Relaxed structures from a DFT study of C at the asymmetric 35.4° grain boundary (1 -4 1)/(-11 -4 5) (Σ27) in L12 Al3Sc

They can include metastable forms and reference structures, such as a clean host or a free molecule. Learned potentials proposed many of the starting structures, and made any amorphous part.

A form of the boundary (Al291C8Sc97), relaxed in r2SCAN:
396
Lattice="13.5538 0 -0.0071 -6.1608 15.6828 -0.007 1.0645 -4.0797 32.1434" pbc="T T T"
Sc 6.777 0 0
Al 8.002 2.611 0.013
Sc 9.234 5.226 0.018
Al -3.08 7.841 0
Al -0.615 1.889 0.478
Al 0.618 4.498 0.475
Al 1.853 7.091 0.48
Al 3.101 9.733 0.47
Al 4.337 12.34 0.466
Al 5.559 14.957 0.479
Al 4.298 1.157 0.962
Sc 5.528 3.771 0.964
Al 6.769 6.386 0.95
Sc 8.006 8.995 0.964
Al -4.312 11.617 0.954
Sc -3.078 14.235 0.969
Al 9.248 0.45 1.438
Al -0.621 8.268 1.434
Al 0.633 10.901 1.419
Al 1.865 13.513 1.44
Al 10.462 3.046 1.452
Al -1.845 5.673 1.452
Sc 4.307 7.545 1.937
Al 5.553 10.158 1.942
Sc 1.82 2.314 1.953
Al 3.07 4.92 1.982
Sc 6.784 12.787 1.958
Al -5.537 15.393 1.966
Al 6.771 1.614 2.423
Al 7.984 4.207 2.442
Al 9.253 6.825 2.408
Al -3.073 9.45 2.39
Al -1.833 12.064 2.378
Al -0.612 14.692 2.42
Al 1.859 8.712 2.819
Sc 11.712 0.875 2.887
Al -0.638 3.486 2.883
Sc 0.595 6.102 2.896
Sc 3.1 11.337 2.892
Al 4.328 13.954 2.914
Al 4.319 2.681 3.348
Al 5.571 5.383 3.347
Al 3.078 0.139 3.411
Al 6.778 7.968 3.373
Al 8.009 10.597 3.361
Al -4.303 13.223 3.392
Sc 10.465 4.664 3.84
Sc -0.601 9.873 3.83
Sc 1.872 15.13 3.81
Al 9.209 2.049 3.87
Al -1.839 7.252 3.926
Al 0.661 12.548 3.859
Al 1.707 3.876 4.374
Al 3.019 6.602 4.396
Al 4.311 9.096 4.383
Al 5.524 11.735 4.36
Al 6.776 14.395 4.391
Al 0.619 1.282 4.453
Al 5.602 0.558 4.838
Sc 9.278 8.424 4.756
Al -3.071 11.047 4.777
Sc -1.823 13.623 4.8
Al 8.011 5.822 4.852
Sc 6.667 3.233 4.964
Al 1.93 10.36 5.174
Al 10.466 -0.088 5.309
Al 11.715 2.512 5.266
Al 4.134 4.4 5.375
Al 0.692 7.693 5.379
Al 3.095 13.006 5.36
Al -0.704 5.198 5.498
Al 6.776 9.54 5.718
Sc 8.002 12.223 5.745
Sc 5.555 6.906 5.823
Sc 3.199 1.75 5.85
C 0.211 9.642 5.918
Al -4.276 14.848 5.89
Al 9.165 3.613 6.197
Al -0.608 11.488 6.202
Al 8.025 1.02 6.261
Al 0.729 14.126 6.318
Al 10.314 6.144 6.412
Al 5.493 13.254 6.709
Sc 1.89 5.221 6.875
C -0.093 6.652 6.886
Al 3.214 7.936 6.921
Sc 4.234 10.604 6.857
Sc 12.95 0.175 6.991
Sc -1.406 8.549 6.988
Al 9.331 10.126 7.016
Al 4.485 -0.622 7.183
Al -0.099 3.03 7.201
Al 8.172 7.616 7.217
Al -3.012 12.666 7.442
Al 10.519 1.833 7.528
Al 7.218 5.184 7.506
Al 1.296 9.768 7.623
Al 4.814 3.91 7.781
Al 2.08 12.387 7.871
Sc 9.621 -0.778 8.009
Al 6.795 10.832 8.06
Al 2.127 2.504 8.282
C 5.727 14.335 8.369
Sc -1.209 5.678 8.502
Al 1.051 7.294 8.499
Al 7.539 13.404 8.617
C 0.163 1.501 8.748
Sc 7.435 2.645 8.664
Al 9.905 4.205 8.686
Al 5.91 7.659 8.786
Al -0.387 11.973 8.764
Al 4.77 1.305 8.899
Sc 2.185 -0.237 8.965
Al -2.568 10.463 9.025
Al 3.607 6.13 9.143
Al 8.533 9.159 9.31
Sc 4.862 12.541 9.515
Al -1.247 2.958 9.629
Al 1.154 4.614 9.611
Al 7.211 0.031 9.787
Al 2.533 10.723 9.805
Al -1.368 14.271 9.944
Sc 12.315 0.053 10.026
Al 9.772 1.519 9.951
Sc 8.532 6.399 10.043
Al -2.541 7.896 9.965
Sc -0.092 9.365 10.043
Al 6.092 4.908 10.128
Al -3.762 12.725 10.201
Al 4.965 9.743 10.393
Sc 3.612 3.466 10.47
Al 1.071 1.908 10.625
Al 7.359 11.337 10.563
Al 2.435 8.227 10.782
Sc 1.154 13.071 10.947
Al 9.738 -1.07 10.989
Al -0.093 6.745 11.002
Al 11.008 5.25 11.069
Al 8.549 3.726 11.171
Al 6.084 2.23 11.291
Al -1.329 11.594 11.315
Al 3.574 0.735 11.44
Sc 4.89 7.088 11.624
Al 7.318 8.589 11.635
Sc -3.771 10.113 11.581
Al 1.111 -0.776 11.655
Al 2.395 5.615 11.911
Al 6.046 13.455 11.942
Al 11.047 2.529 12.13
Sc -0.084 4.13 12.113
Al 3.61 11.942 12.067
Al 1.154 10.448 12.295
Al 6.057 -0.419 12.416
Sc 8.487 1.11 12.411
Al -1.339 8.909 12.464
Al 7.307 5.925 12.64
Al 9.767 7.41 12.551
Sc -2.566 13.78 12.658
Al 4.856 4.449 12.818
Al -5.019 12.297 12.901
Al 2.375 2.941 13.008
Sc 6.067 10.771 13.047
Al -0.126 1.398 13.089
Al 3.619 9.272 13.149
Al 11.011 -0.057 13.282
Sc 1.141 7.77 13.381
Al 8.522 -1.57 13.459
Al -1.336 6.267 13.546
Sc 9.764 4.743 13.619
Al -0.079 12.64 13.638
Al 7.291 3.274 13.778
Sc 4.831 1.766 13.902
Al -2.548 11.135 13.88
Al 8.52 9.604 14.038
Al 2.355 0.28 14.081
Al 6.052 8.107 14.136
Sc 13.469 -1.233 14.308
Al 3.617 6.624 14.302
Al 1.157 5.119 14.493
Al 4.834 12.967 14.458
Al -1.323 3.61 14.616
Sc 2.385 11.467 14.652
Al 9.763 2.095 14.752
Al -0.079 9.961 14.829
Al 7.284 0.599 14.919
Sc -2.558 8.463 14.993
Al 4.838 -0.883 15.068
Al 8.532 6.948 15.092
Sc 6.072 5.452 15.239
Al -3.779 13.306 15.277
Al 3.61 3.955 15.413
Al 7.297 11.789 15.46
Sc 1.146 2.455 15.566
Al 4.83 10.289 15.617
Al 12.227 0.937 15.709
Al 2.396 8.792 15.774
Sc 9.752 -0.562 15.895
Al -0.09 7.292 15.944
Al 10.997 5.791 16.064
Al 1.14 13.632 16.064
Al 8.53 4.291 16.197
Sc -1.312 12.144 16.246
Al 6.045 2.79 16.367
Al -3.786 10.645 16.432
Al 3.611 1.293 16.524
Sc 7.294 9.127 16.575
Al 1.144 -0.207 16.682
Al 4.83 7.627 16.728
Al 12.22 -1.724 16.864
Sc 2.369 6.13 16.902
Al -0.091 4.634 17.049
Sc 10.999 3.119 17.148
Al 3.603 12.465 17.073
Al 1.157 10.983 17.222
Al 8.519 1.621 17.312
Al -1.323 9.487 17.389
Sc 6.056 0.115 17.489
Al 9.764 7.973 17.525
Al 7.284 6.463 17.649
Al 3.607 -1.385 17.684
Al 4.823 4.958 17.839
Sc -5.029 12.815 17.834
Al 2.389 3.475 18.006
Al -0.079 1.978 18.104
Al 6.086 11.302 18.06
Sc 3.61 9.816 18.239
Al 10.989 0.447 18.261
Al 1.15 8.308 18.363
Al 8.52 -1.058 18.503
Sc -1.324 6.839 18.523
Al 9.777 5.315 18.595
Al -0.082 13.152 18.682
Sc 7.3 3.812 18.76
Al -2.57 11.639 18.859
Al 4.822 2.31 18.992
Sc 2.374 0.811 19.094
Al 6.066 8.641 19.133
Al 8.566 10.184 19.053
Al 13.46 -0.715 19.24
Al 3.585 7.133 19.323
Sc 11.007 -2.198 19.483
Al 1.134 5.657 19.502
Al -1.326 4.172 19.59
Al 9.78 2.673 19.678
Sc -0.046 10.472 19.73
Al 2.384 12.001 19.725
Al 7.287 1.134 19.847
Sc 8.524 7.453 20.029
Al -2.606 9.053 20.012
Al 4.831 -0.36 20.075
Al 2.395 -1.873 20.199
Al 6.046 5.967 20.23
Al 1.122 2.993 20.507
Sc 3.551 4.494 20.518
Al 7.33 12.358 20.486
Sc 12.212 1.469 20.56
Al 4.867 10.847 20.701
Al 9.77 -0.011 20.826
Al 2.357 9.352 20.851
Al -0.108 7.856 20.97
Al 8.534 4.837 21.139
Al -2.567 6.332 21.073
Sc 7.287 -1.489 21.195
Al -1.297 12.652 21.153
Al 6.006 3.355 21.359
Al 7.37 9.674 21.516
Al 1.082 0.245 21.578
Al 3.476 1.839 21.748
Sc 4.828 8.116 21.671
Al 12.202 -1.143 21.941
Al 2.348 6.674 22.014
Sc 8.532 2.217 22.099
Sc -0.091 5.183 22.099
Sc -3.874 11.529 22.115
Al 9.809 -2.689 22.197
Al 10.982 3.686 22.176
Al -1.331 10.063 22.19
Al 5.908 0.859 22.336
Al 1.23 11.551 22.354
Al 7.287 6.968 22.531
Al 9.688 8.625 22.513
Sc 3.579 -0.959 22.627
Al -0.092 2.423 22.832
Al 4.834 5.452 22.998
Al 11.009 1.119 23.116
Al 3.671 10.277 23.242
Sc 6.256 11.819 23.176
Al 8.828 -0.39 23.377
Al 2.53 3.923 23.355
C 8.278 10.081 23.393
Al 0.902 -1.822 23.524
Al -1.465 7.377 23.455
Sc 1.006 8.937 23.477
Al 7.39 4.288 23.642
Sc 9.65 5.904 23.639
C 2.714 -2.753 23.772
Al 6.313 9.078 23.859
Al 1.646 0.75 24.081
Sc -1.181 12.36 24.133
Al 6.361 -0.805 24.27
Al 3.627 7.672 24.36
Al 7.145 1.814 24.519
Al 1.222 6.398 24.635
Al -2.078 9.749 24.613
Al 11.452 -1.084 24.699
Al 0.269 3.966 24.924
Al 8.539 8.552 24.94
Al 3.955 12.204 24.959
Al -0.891 1.456 25.125
Sc 9.847 3.033 25.153
Al 5.226 3.646 25.22
Sc -4.509 11.407 25.15
Sc 4.207 0.978 25.284
C 8.534 4.93 25.255
Sc 6.551 6.361 25.266
Al 2.948 -1.672 25.432
Al -1.874 5.438 25.729
Al 7.712 -2.544 25.823
Al 9.048 0.094 25.939
Al -0.724 7.969 25.944
Al 0.416 10.562 25.881
C 8.23 1.94 26.223
Al 12.717 -3.266 26.251
Sc 2.886 4.676 26.319
Sc 5.242 9.832 26.291
Sc 0.439 -0.641 26.396
Al 1.665 2.042 26.423
Al 9.145 6.384 26.643
Al 5.346 -1.424 26.781
Al 7.749 3.889 26.763
Al 4.307 7.182 26.766
Al -2.025 11.67 26.833
Al -3.275 9.07 26.876
Al 6.511 1.222 26.968
Sc 1.774 8.349 27.177
Sc 10.264 -2.041 27.341
Al 0.429 5.76 27.289
Al 2.839 11.024 27.303
Al 11.511 0.535 27.364
Sc -0.837 3.158 27.385
Al 5.422 4.98 27.746
Al 7.822 10.3 27.688
Al 1.665 -2.813 27.751
Al 2.917 -0.153 27.781
Al 4.129 2.486 27.759
Al 6.734 7.706 27.767
Al 10.28 4.33 28.215
Sc 6.568 -3.548 28.332
Al 7.78 -0.966 28.282
Sc 9.041 1.709 28.311
Sc -2.024 6.918 28.301
Al -0.769 9.533 28.271
Al 12.744 -1.641 28.749
Al 5.363 11.443 28.73
Al 0.432 0.985 28.78
Al 1.662 3.614 28.768
Al 2.87 6.199 28.794
Al 4.121 8.901 28.794
Al 4.113 -2.372 29.227
Sc 5.34 0.245 29.25
Sc 7.846 5.48 29.246
Al 6.582 2.871 29.323
Al 9.079 8.096 29.258
Sc -3.271 10.707 29.254
Al 9.052 -3.11 29.722
Al -0.812 4.757 29.734
Al 0.457 7.375 29.699
Al 1.669 9.968 29.718
Al 10.274 -0.482 29.763
Al 11.514 2.132 29.751
Al 13.978 -3.811 30.175
Sc 1.657 -1.205 30.183
Al 2.888 1.424 30.199
Sc 4.134 4.037 30.204
Al 5.37 6.662 30.159
Sc 6.62 9.268 30.188
Al 6.576 -1.93 30.701
Al 7.807 0.681 30.722
Al 9.061 3.314 30.707
Al 10.286 5.909 30.689
Al -2.022 8.537 30.69
Al -0.807 11.132 30.704
Sc 11.519 -2.653 31.172
Al 12.753 -0.035 31.187
Sc 0.435 2.587 31.177
Al 1.671 5.196 31.191
Sc 2.913 7.811 31.178
Al 4.142 10.425 31.179
Al 2.882 -3.375 31.662
Al 4.104 -0.758 31.675
Al 5.34 1.849 31.671
Al 6.588 4.491 31.662
Al 7.823 7.084 31.666
Al 9.056 9.693 31.663
Sc -0.793 6.356 32.123
Al 0.439 8.971 32.128

A form of the boundary (Al291C8Sc97), relaxed in r2SCAN:
396
Lattice="13.5538 0 -0.0007 -6.1608 15.6828 0.0019 0.9416 -4.1369 32.1463" pbc="T T T"
Sc 6.777 0 0
Al 8.005 2.616 -0.002
Sc 9.241 5.232 0.005
Al -3.08 7.841 0
Al -0.614 13.07 0.002
Al -0.609 1.884 0.471
Al 0.621 4.498 0.479
Al 1.845 7.089 0.49
Al 3.094 9.724 0.476
Al 4.329 12.337 0.468
Al 5.554 14.955 0.471
Al 6.777 6.401 0.941
Al 4.308 1.165 0.957
Sc 5.537 3.788 0.951
Sc 8.006 9.008 0.972
Al -4.318 11.62 0.963
Sc -3.08 14.236 0.981
Al 9.246 0.451 1.425
Al 10.466 3.045 1.432
Al -1.841 5.673 1.447
Al -0.626 8.256 1.449
Al 0.624 10.886 1.433
Al 1.861 13.502 1.439
Sc 4.312 7.551 1.937
Al 5.552 10.162 1.948
Sc 1.829 2.31 1.951
Al 3.074 4.925 1.982
Sc 6.775 12.786 1.954
Al -5.539 15.395 1.97
Al 6.778 1.623 2.406
Al 7.989 4.215 2.424
Al 9.252 6.835 2.401
Al -3.082 9.46 2.401
Al -1.842 12.062 2.391
Al -0.601 14.694 2.405
Al 1.846 8.689 2.847
Sc 11.702 0.875 2.862
Al -0.631 3.482 2.895
Sc 0.588 6.091 2.929
Sc 3.09 11.32 2.898
Al 4.323 13.949 2.911
Al 4.336 2.708 3.335
Al 5.588 5.404 3.34
Al 3.116 0.161 3.385
Al 6.778 7.984 3.378
Al 8.005 10.634 3.404
Al -4.315 13.248 3.423
Sc 10.456 4.648 3.803
Sc -0.628 9.87 3.847
Sc 1.873 15.131 3.79
Al 9.215 2.046 3.858
Al 0.663 12.533 3.86
Al -1.846 7.233 3.959
Al 1.75 3.859 4.353
Al 3.018 6.6 4.397
Al 4.305 9.09 4.379
Al 5.508 11.746 4.376
Al 6.738 14.414 4.358
Al 0.62 1.274 4.46
Al 5.632 0.579 4.825
Sc 9.276 8.448 4.753
Sc -1.78 13.65 4.789
Sc 6.703 3.258 4.939
Al 8.041 5.841 4.863
Al -3.082 11.092 4.866
Al 11.713 2.47 5.237
Al 1.893 10.301 5.178
Al 10.465 -0.088 5.312
Al 3.06 12.993 5.341
Al 4.171 4.421 5.366
Al -0.722 5.126 5.454
Al 0.648 7.616 5.459
Al 6.761 9.55 5.729
Sc 5.558 6.919 5.826
Al -4.201 14.893 5.801
Sc 3.258 1.784 5.851
C 0.165 9.57 5.935
Sc 7.956 12.343 5.861
Al 8.04 1.049 6.233
Al 9.196 3.645 6.196
Al -0.571 11.493 6.208
Al 10.442 6.184 6.337
Al 0.751 14.168 6.307
Al 5.358 13.285 6.721
Sc 4.192 10.58 6.843
Sc 1.955 5.157 6.877
Al 3.153 7.897 6.898
Sc 13.02 0.066 7.049
Sc -1.597 8.719 6.979
Al 9.248 10.158 7.032
Al 4.524 -0.631 7.175
Al -0.185 3.076 7.225
Al 8.225 7.59 7.216
C -4.928 13.964 7.402
Al 10.54 1.85 7.539
Al 7.19 5.18 7.511
Al -3.191 12.815 7.469
Al 1.257 9.722 7.627
Al 4.787 3.916 7.78
Al 2.045 12.382 7.852
Sc 9.547 -0.752 8.028
Al 6.681 10.709 8.122
Al 2.047 2.454 8.257
C 5.626 14.338 8.399
Sc -1.26 5.708 8.508
Al 1.075 7.253 8.533
Sc 7.389 2.636 8.652
Al 9.853 4.227 8.692
C 0.156 1.451 8.762
Al 5.928 7.668 8.802
Al -0.403 11.909 8.773
Al 7.378 13.39 8.807
Sc 2.099 -0.301 8.945
Al 4.709 1.296 8.901
Al -2.682 10.528 9.049
Al 3.61 6.146 9.143
Al 8.491 9.132 9.329
Sc 4.778 12.514 9.51
Al -1.29 2.981 9.631
Al 1.101 4.624 9.57
Al 7.13 0.019 9.774
Al 2.435 10.724 9.807
Al 9.706 1.531 9.936
Al -1.439 14.237 9.944
Al -2.609 7.892 9.965
Sc -0.174 9.323 10.023
Sc 12.215 0.093 10.083
Al 6.042 4.902 10.132
Sc 8.473 6.391 10.07
Al -3.798 12.682 10.322
Sc 3.555 3.469 10.449
Al 4.887 9.721 10.397
Al 1.029 1.899 10.626
Al 7.322 11.3 10.583
Al 2.378 8.21 10.777
Al 9.669 -1.088 10.996
Al -0.154 6.728 11.018
Sc 1.091 13.063 10.952
Al 10.954 5.242 11.06
Al 8.491 3.717 11.173
Al 6.023 2.221 11.283
Al -1.386 11.574 11.339
Al 3.518 0.721 11.437
Al 1.05 -0.809 11.647
Sc 4.841 7.079 11.642
Al 7.259 8.568 11.646
Sc -3.822 10.075 11.616
Al 2.341 5.61 11.901
Al 5.986 13.433 11.931
Al 10.992 2.521 12.124
Sc -0.135 4.12 12.096
Al 3.547 11.923 12.066
Al 1.094 10.421 12.286
Al 5.998 -0.429 12.416
Sc 8.43 1.096 12.398
Al -1.389 8.892 12.473
Al 9.714 7.388 12.565
Al 7.252 5.912 12.655
Sc -2.61 13.77 12.695
Al 4.801 4.433 12.814
Al -5.064 12.272 12.924
Al 2.326 2.931 12.998
Sc 6.009 10.755 13.047
Al -0.181 1.382 13.08
Al 3.562 9.255 13.16
Al 10.957 -0.073 13.269
Sc 1.089 7.755 13.391
Al 8.464 -1.585 13.458
Al -1.385 6.249 13.548
Sc 9.712 4.729 13.619
Al -0.133 12.621 13.648
Al 7.236 3.258 13.775
Sc 4.776 1.752 13.902
Al -2.595 11.113 13.904
Al 2.302 0.266 14.087
Al 5.999 8.092 14.148
Al 8.463 9.584 14.056
Sc 13.417 -1.25 14.301
Al 3.564 6.608 14.306
Al 1.103 5.103 14.49
Al 4.778 12.948 14.451
Al -1.376 3.595 14.608
Al 9.707 2.081 14.745
Sc 2.326 11.449 14.651
Al -0.134 9.943 14.84
Al 7.23 0.585 14.915
Sc -2.61 8.443 15.006
Al 4.786 -0.898 15.081
Al 8.476 6.929 15.103
Sc 6.016 5.433 15.244
Al -3.834 13.289 15.292
Al 3.556 3.939 15.413
Al 7.24 11.772 15.467
Sc 1.091 2.437 15.555
Al 4.776 10.274 15.621
Al 12.171 0.922 15.699
Al 2.341 8.777 15.781
Sc 9.698 -0.579 15.886
Al -0.143 7.273 15.95
Al 7.247 -2.067 16.073
Al -2.61 5.775 16.073
Al 8.476 4.276 16.197
Sc -1.365 12.128 16.261
Al 5.991 2.773 16.366
Al -3.838 10.627 16.448
Al 3.557 1.275 16.526
Sc 7.242 9.113 16.591
Al 1.093 -0.223 16.68
Al 4.777 7.61 16.734
Al 12.167 -1.74 16.854
Sc 2.317 6.116 16.902
Al -0.143 4.62 17.044
Sc 10.943 3.106 17.141
Al 3.547 12.447 17.066
Al 1.103 10.964 17.232
Al 8.467 1.606 17.307
Al -1.374 9.468 17.401
Sc 6.007 0.101 17.496
Al 9.709 7.954 17.539
Al 3.555 -1.399 17.696
Al 7.23 6.447 17.657
Al 4.769 4.941 17.841
Sc -5.085 12.799 17.846
Al 2.334 3.457 17.999
Al -0.13 1.965 18.091
Al 6.03 11.283 18.06
Al 10.928 0.436 18.243
Sc 3.557 9.798 18.244
Al 1.097 8.291 18.372
Al 8.466 -1.072 18.499
Sc -1.379 6.82 18.527
Al 9.718 5.3 18.598
Al -0.131 13.134 18.689
Sc 7.244 3.794 18.756
Al -2.624 11.622 18.878
Al 4.771 2.294 18.986
Sc 2.324 0.795 19.099
Al 6.007 8.618 19.149
Al 8.514 10.167 19.067
Al 13.397 -0.723 19.223
Al 3.532 7.116 19.333
Sc 10.943 -2.22 19.452
Al 1.081 5.638 19.492
Al -1.381 4.161 19.582
Al 9.722 2.657 19.674
Sc -0.097 10.453 19.749
Al 2.335 11.978 19.731
Al 7.239 1.128 19.861
Al -2.659 9.028 20.023
Al 4.786 -0.374 20.081
Sc 8.468 7.43 20.05
Al 2.347 -1.884 20.216
Al 5.992 5.939 20.245
Sc 12.155 1.474 20.531
Al 1.074 2.981 20.501
Sc 3.492 4.47 20.505
Al 7.283 12.359 20.499
Al 4.815 10.828 20.71
Al 9.719 -0.025 20.807
Al 2.31 9.329 20.863
Al -0.158 7.832 20.973
Al 8.487 4.821 21.129
Al -2.621 6.307 21.086
Sc 7.242 -1.514 21.195
Al -1.336 12.637 21.15
Al 5.955 3.339 21.37
Al 7.304 9.65 21.521
Al 1.011 0.249 21.564
Al 3.446 1.828 21.75
Sc 4.778 8.08 21.697
Al 12.131 -1.133 21.824
Al 2.291 6.647 22.014
Sc 8.507 2.226 22.123
Sc -0.14 5.158 22.076
Sc -3.882 11.456 22.064
Al 9.772 -2.688 22.203
Al 10.942 3.657 22.182
Al -1.373 10.018 22.21
Al 5.898 0.825 22.339
Al 1.203 11.53 22.372
Al 9.623 8.569 22.516
Sc 3.555 -0.965 22.637
Al 7.232 6.925 22.577
Al -0.158 2.417 22.818
Al 4.723 5.404 23.004
Al 11.015 1.022 23.098
Al 3.624 10.254 23.246
Sc 6.234 11.85 23.201
Al 0.955 -1.841 23.339
Al 2.405 3.882 23.345
Al 8.736 -0.36 23.374
C 8.177 10.098 23.385
Al -1.52 7.322 23.454
Sc 0.944 8.913 23.495
Al 7.258 4.296 23.614
Sc 9.593 5.841 23.639
C 2.707 -2.789 23.748
Al 6.286 9.095 23.889
Al 1.652 0.841 24.024
Sc -1.214 12.301 24.118
Al 6.288 -0.833 24.295
Al 3.546 7.633 24.367
Al 7.076 1.828 24.52
Al 1.143 6.369 24.636
Al -2.207 9.699 24.607
C 13.261 -2.415 24.745
Al 11.524 -1.266 24.678
Al 0.107 3.959 24.931
Al 8.518 8.473 24.922
Al 3.809 12.18 24.972
Al -0.915 1.391 25.115
Sc -4.687 11.483 25.097
Sc 9.93 2.83 25.167
Al 5.18 3.652 25.249
Sc 4.141 0.969 25.304
Sc 6.378 6.392 25.269
Al 2.975 -1.736 25.426
Al 7.582 -2.619 25.84
Al -2.109 5.365 25.81
Al 8.904 0.056 25.939
Al 0.293 10.5 25.913
Al -0.863 7.904 25.951
C 8.167 1.979 26.211
Al 12.534 -3.343 26.346
Sc 0.377 -0.794 26.286
Sc 2.774 4.63 26.321
Sc 5.075 9.765 26.295
Al 1.572 1.999 26.418
Al 7.685 3.933 26.687
Al 9.055 6.423 26.692
Al 5.273 -1.444 26.806
Al 4.162 7.128 26.78
Al -2.132 11.637 26.834
Al -3.38 9.08 26.91
Al 6.439 1.248 26.968
Sc 1.63 8.292 27.208
Al 11.415 0.457 27.281
Al 0.292 5.708 27.284
Al 2.701 10.97 27.322
Sc 10.113 -2.101 27.358
Sc -0.943 3.101 27.393
Al 5.315 4.95 27.749
Al 7.713 10.276 27.687
Al 1.595 -2.865 27.789
Al 2.825 -0.197 27.771
Al 4.028 2.459 27.768
Al 6.583 7.69 27.794
Al 10.179 4.316 28.188
Al 7.67 -0.984 28.287
Sc 8.961 1.68 28.3
Sc -2.123 6.901 28.344
Al -0.882 9.503 28.289
Sc 6.459 -3.582 28.357
Al 12.648 -1.699 28.723
Al 0.328 0.916 28.743
Al 1.555 3.565 28.769
Al 2.745 6.146 28.807
Al 3.997 8.842 28.812
Al 5.217 11.388 28.762
Al 4.01 -2.4 29.236
Sc 5.243 0.229 29.249
Sc 7.745 5.458 29.218
Al 6.487 2.86 29.3
Al 8.964 8.067 29.252
Sc -3.369 10.674 29.284
Al 8.934 -3.145 29.742
Al 11.415 2.089 29.746
Al -0.919 4.714 29.746
Al 0.344 7.334 29.722
Al 1.555 9.926 29.741
Al 10.175 -0.513 29.756
Al 13.872 -3.845 30.177
Sc 1.558 -1.237 30.193
Al 2.781 1.387 30.198
Sc 4.02 3.999 30.21
Al 5.259 6.624 30.165
Sc 6.504 9.239 30.196
Al 6.472 -1.953 30.708
Al 7.709 0.663 30.714
Al 8.959 3.293 30.698
Al 10.174 5.876 30.7
Al -2.133 8.504 30.715
Al -0.913 11.099 30.722
Sc 11.413 -2.687 31.166
Al 12.651 -0.071 31.184
Sc 0.327 2.541 31.175
Al 1.556 5.148 31.205
Sc 2.796 7.762 31.195
Al 4.025 10.384 31.19
Al 2.779 -3.406 31.676
Al 4.004 -0.787 31.679
Al 5.239 1.825 31.67
Al 6.488 4.46 31.657
Al 7.712 7.051 31.668
Al 8.942 9.665 31.676
Sc -0.909 6.317 32.141
